Relaxed surfaces of GaSi5Ni3 (Imm2)

Miller indices refer to the conventional cell with roughly a = 3.8 Å, b = 11.5 Å, c = 5.4 Å. A slab's termination, or an adsorbate's site, needn't be the most stable one. Unless it was free, the lattice is the bulk crystal's, which may come from another functional.

A (010) slab (3 Ga, 9 Ni and 15 Si atoms), relaxed in r2SCAN with the first 9 atoms held:
27
Lattice="3.8192 0 0 0 5.4097 0 0 0 29.2707" pbc="T T F"
Ni 0 1.276 12.719
Ga 1.91 2.705 12.719
Si 1.91 5.391 12.719
Si 0 0 14.636
Si 0 2.717 14.614
Ni 1.91 4.093 14.68
Ni 0 1.388 16.486
Si 1.91 2.705 16.53
Si 1.91 0.012 16.552
Ga 0 0.144 6.791
Si 0 2.659 6.986
Ni 1.91 3.994 7.048
Si 1.91 0.039 8.826
Si 1.91 2.688 8.872
Ni 0 1.389 9.003
Si 0 2.726 10.827
Ni 1.91 4.096 10.751
Si 0 5.407 10.79
Si 0 2.68 18.441
Ga 0 5.403 18.441
Ni 1.91 3.978 18.467
Ni 0 1.391 20.34
Si 1.91 0.01 20.412
Si 1.91 2.71 20.425
Ni 1.91 4.074 22.242
Si 0 0.093 22.29
Si 0 2.647 22.31

A (100) slab (6 Ga, 18 Ni and 30 Si atoms), relaxed in r2SCAN:
54
Lattice="5.4097 0 0 0 11.4571 0 0 0 23.5279" pbc="T T F"
Ga 5.277 0 6.788
Si 2.71 0 6.941
Ni 1.383 1.986 7.01
Si 2.827 3.833 6.981
Si 5.296 3.827 6.986
Ni 1.304 5.729 6.96
Si 2.827 7.624 6.981
Si 5.296 7.63 6.986
Ni 1.383 9.471 7.01
Si 2.72 1.92 8.828
Si 5.407 1.895 8.818
Si 5.407 5.729 8.842
Si 2.72 9.537 8.828
Si 5.407 9.562 8.818
Ni 3.986 0 8.924
Ga 2.713 5.729 8.853
Ni 4.1 3.781 9.016
Ni 4.1 7.676 9.016
Ni 1.395 1.96 10.743
Ni 1.395 9.497 10.743
Ga 0.008 0 10.803
Si 2.69 0 10.811
Ni 1.28 5.729 10.79
Si 0.01 3.811 10.859
Si 2.72 3.836 10.85
Si 0.01 7.646 10.859
Si 2.72 7.621 10.85
Ni 3.985 0 12.738
Si 0.015 1.892 12.678
Si 2.715 1.918 12.669
Ga 2.712 5.729 12.725
Si 5.395 5.729 12.717
Si 2.715 9.539 12.669
Si 0.015 9.565 12.678
Ni 4.1 3.769 12.785
Ni 4.1 7.689 12.785
Ni 1.395 1.947 14.512
Ni 1.395 9.51 14.512
Ni 1.281 5.729 14.604
Ga 0.008 0 14.675
Si 2.702 0 14.686
Si 0.015 3.808 14.7
Si 2.703 3.833 14.71
Si 0.015 7.649 14.7
Si 2.703 7.624 14.71
Si 0.122 1.896 16.547
Si 2.591 1.901 16.542
Ni 4.087 3.743 16.518
Ni 4.087 7.714 16.518
Si 0.122 9.561 16.547
Si 2.591 9.556 16.542
Ni 4.008 0 16.568
Si 0.005 5.729 16.587
Ga 2.572 5.729 16.74

A (101) slab (4 Ga, 12 Ni and 20 Si atoms), relaxed in r2SCAN with the first 18 atoms held:
36
Lattice="6.6166 0 0 -3.3029 5.7332 0 0 0 24.907" pbc="T T F"
Si 4.402 0 10.11
Ga 1.102 1.907 10.11
Si -2.197 3.814 10.11
Ni 2.237 3.871 10.846
Ni 5.454 1.907 10.911
Ni -1.07 5.677 10.911
Si 0.004 0.007 11.659
Si 3.289 1.904 11.677
Si 0.008 3.8 11.677
Si 5.504 1.907 13.23
Ga 2.204 3.814 13.23
Si -1.095 5.721 13.23
Ni 0.026 0.045 13.966
Ni 3.335 1.851 14.031
Ni -0.061 3.814 14.031
Si 1.107 1.915 14.779
Si 4.391 3.811 14.797
Si 1.11 5.707 14.797
Ga 3.309 5.725 6.952
Si 3.313 1.911 7.096
Si 0.002 3.825 7.096
Ni 1.123 1.944 7.727
Ni 4.365 0.002 7.815
Ni -2.177 3.783 7.815
Si 5.52 1.895 8.535
Si 2.213 3.829 8.512
Si -1.113 5.729 8.535
Si 3.303 1.888 16.372
Si -0.013 3.805 16.372
Ga 3.309 5.726 16.358
Ni 1.123 1.944 17.126
Ni 4.426 3.76 17.13
Ni 1.049 5.712 17.13
Si 5.511 1.887 17.79
Si 2.204 3.814 17.783
Si -1.116 5.718 17.79

A (031) slab (4 Ga, 12 Ni and 20 Si atoms), relaxed in r2SCAN with the first 18 atoms held:
36
Lattice="3.8192 0 0 1.9096 9.9329 0 0 0 24.9169" pbc="T T F"
Si 3.819 0.009 10.14
Si 1.91 3.336 10.116
Si 3.819 6.613 10.11
Ni 1.91 1.171 10.879
Ni 1.91 7.672 10.857
Ni 3.819 4.422 10.963
Si 3.819 2.221 11.674
Si 1.91 5.523 11.687
Ga 3.819 8.839 11.681
Si 1.91 1.1 13.23
Si 1.91 7.756 13.236
Si 3.819 4.428 13.26
Ni 3.819 2.158 13.977
Ni 1.91 5.59 13.999
Ni 3.819 8.842 14.083
Si 3.819 0.01 14.807
Ga 1.91 3.326 14.801
Si 3.819 6.64 14.794
Si 3.819 2.184 7.108
Si 1.91 5.537 7.114
Si 3.819 8.864 7.139
Ni 1.909 3.26 7.736
Ni 3.819 0.008 7.829
Ni 3.819 6.686 7.765
Si 1.91 1.113 8.545
Ga 3.82 4.429 8.54
Si 1.91 7.73 8.533
Si 3.818 2.228 16.376
Si 1.908 5.507 16.382
Si 3.817 8.847 16.42
Ni 3.818 0.063 17.104
Ni 3.818 6.581 17.071
Ni 1.909 3.315 17.2
Si 1.908 1.111 17.815
Si 3.819 4.424 17.818
Ga 1.909 7.741 17.947

A (051) slab (5 Ga, 15 Ni and 25 Si atoms), relaxed in r2SCAN with the first 18 atoms held:
45
Lattice="3.8192 0 0 1.9096 14.6874 0 0 0 24.8816" pbc="T T F"
Ni 3.819 5.494 10.399
Si 3.819 1.006 10.532
Si 1.91 6.724 10.873
Ni 1.91 2.299 11.008
Si 3.819 12.435 11.21
Si 3.819 3.494 11.562
Ni 1.91 13.628 11.715
Si 1.91 9.234 11.912
Ga 1.91 0.257 12.273
Ni 3.819 10.476 12.509
Si 3.819 5.988 12.642
Si 1.91 11.705 12.983
Ni 1.91 7.28 13.118
Si 1.91 2.729 13.32
Si 3.819 8.476 13.672
Ni 3.819 3.922 13.825
Si 1.91 14.216 14.022
Ga 1.91 5.238 14.382
Si 3.82 2.553 7.17
Ni 1.91 3.719 7.567
Si 3.82 14.017 7.827
Ga 3.82 5.22 7.914
Ni 3.819 0.546 8.282
Si 1.91 10.746 8.517
Si 1.91 1.783 8.739
Ni 3.819 12.019 8.909
Si 3.82 7.441 9.078
Si 1.909 13.204 9.429
Ni 1.91 8.638 9.602
Si 1.91 4.3 9.772
Ga 3.818 9.956 10.135
Ni 1.909 0.791 14.544
Si 3.821 10.993 14.802
Si 3.818 1.967 15.081
Ni 1.909 12.303 15.247
Si 1.91 7.683 15.474
Si 3.818 13.507 15.819
Ni 3.819 8.887 15.907
Si 3.819 4.416 16.183
Ga 1.91 10.231 16.51
Ni 1.909 5.67 16.716
Si 1.91 1.134 16.847
Si 3.819 6.921 17.079
Ni 3.819 2.388 17.281
Si 1.909 3.612 17.731

A (132) slab (6 Ga, 18 Ni and 30 Si atoms), relaxed in r2SCAN with the first 18 atoms held:
54
Lattice="6.6166 0 0 0.007 9.3599 0 0 0 23.64" pbc="T T F"
Ni 5.547 5.501 10.812
Si 1.085 1.551 10.867
Ni 3.249 2.317 10.865
Ga 5.514 3.117 10.866
Si 3.318 4.671 10.882
Si 1.112 6.238 10.87
Si 5.526 7.809 10.852
Ni 1.137 8.557 10.917
Si 3.307 9.358 10.862
Ni 4.445 8.619 12.723
Si 4.416 1.566 12.763
Ni 0.028 2.314 12.828
Si 2.198 3.115 12.773
Si 6.599 4.668 12.778
Ni 2.147 5.434 12.776
Ga 4.412 6.235 12.777
Si 2.215 7.788 12.793
Si 0.01 9.355 12.781
Ga 1.23 6.155 6.844
Si 1.037 1.638 6.994
Si 5.593 3.087 7.022
Si 3.272 4.67 7.046
Si 5.455 7.836 7.018
Ni 1.164 8.613 6.992
Si 3.42 9.273 7.011
Ni 3.325 2.309 7.083
Ni 5.472 5.456 7.09
Si 4.424 1.547 8.915
Si 2.213 3.121 8.905
Si 0.022 4.684 8.89
Si 4.407 6.255 8.915
Si 2.199 7.784 8.883
Ga 0.011 9.344 8.896
Ni 0.038 2.37 8.979
Ni 2.233 5.441 9.049
Ni 4.362 8.565 9.036
Ni 3.332 2.393 14.589
Ni 1.047 8.546 14.609
Ga 3.304 0.004 14.743
Si 5.519 3.104 14.742
Ni 5.562 5.415 14.665
Si 1.104 6.231 14.73
Si 5.506 7.765 14.739
Si 1.117 1.545 14.754
Si 3.324 4.694 14.756
Si 4.367 1.567 16.615
Ni 6.581 2.305 16.567
Si 6.591 4.7 16.645
Ni 2.221 5.542 16.57
Si 4.535 6.136 16.648
Si 2.111 7.872 16.629
Ni 4.458 8.506 16.625
Si 0.077 9.298 16.618
Ga 2.322 3.053 16.772

A (021) slab (6 Ga, 18 Ni and 30 Si atoms), relaxed in r2SCAN with the first 20 atoms held:
54
Lattice="3.8192 0 0 0 15.7583 0 0 0 25.7857" pbc="T T F"
Si 1.91 0.463 10.929
Si 0 8.367 10.923
Ni 0 6.093 11.243
Ga 0 3.715 11.58
Si 1.91 11.58 11.566
Ni 1.91 9.264 11.969
Si 1.91 6.965 12.23
Si 0 14.836 12.254
Ni 0 12.47 12.508
Si 1.91 2.345 12.89
Si 0 10.199 12.896
Ni 1.91 0.071 13.209
Si 0 5.558 13.533
Ga 1.91 13.451 13.547
Ni 0 3.241 13.935
Si 0 0.943 14.196
Si 1.91 8.814 14.221
Ni 1.91 6.448 14.474
Si 1.91 4.177 14.863
Si 0 12.081 14.856
Si 0 4.635 7.147
Ni 0 2.388 7.42
Ga 0 0.01 7.477
Si 1.91 7.849 7.733
Ni 1.91 5.575 8.043
Si 1.91 3.226 8.268
Si 0 11.152 8.411
Ni 0 8.785 8.584
Si 0 6.519 8.939
Si 1.91 14.414 8.914
Ni 1.91 12.145 9.29
Si 0 1.816 9.595
Ga 1.91 9.777 9.599
Ni 0 15.302 10.013
Si 0 13.008 10.244
Si 1.91 5.097 10.273
Ni 1.91 2.749 10.557
Ni 0 9.799 15.186
Ga 0 7.43 15.534
Si 1.91 15.271 15.499
Ni 1.91 12.97 15.863
Si 0 2.733 16.227
Si 1.91 10.697 16.161
Ni 0 0.354 16.438
Si 1.91 6.012 16.845
Si 0 13.84 17.01
Ni 1.91 3.736 17.116
Ga 1.91 1.35 17.499
Si 0 9.304 17.541
Ni 0 6.93 17.85
Si 0 4.639 18.029
Si 1.91 12.486 18.116
Ni 1.91 10.199 18.339
Si 1.91 7.911 18.644
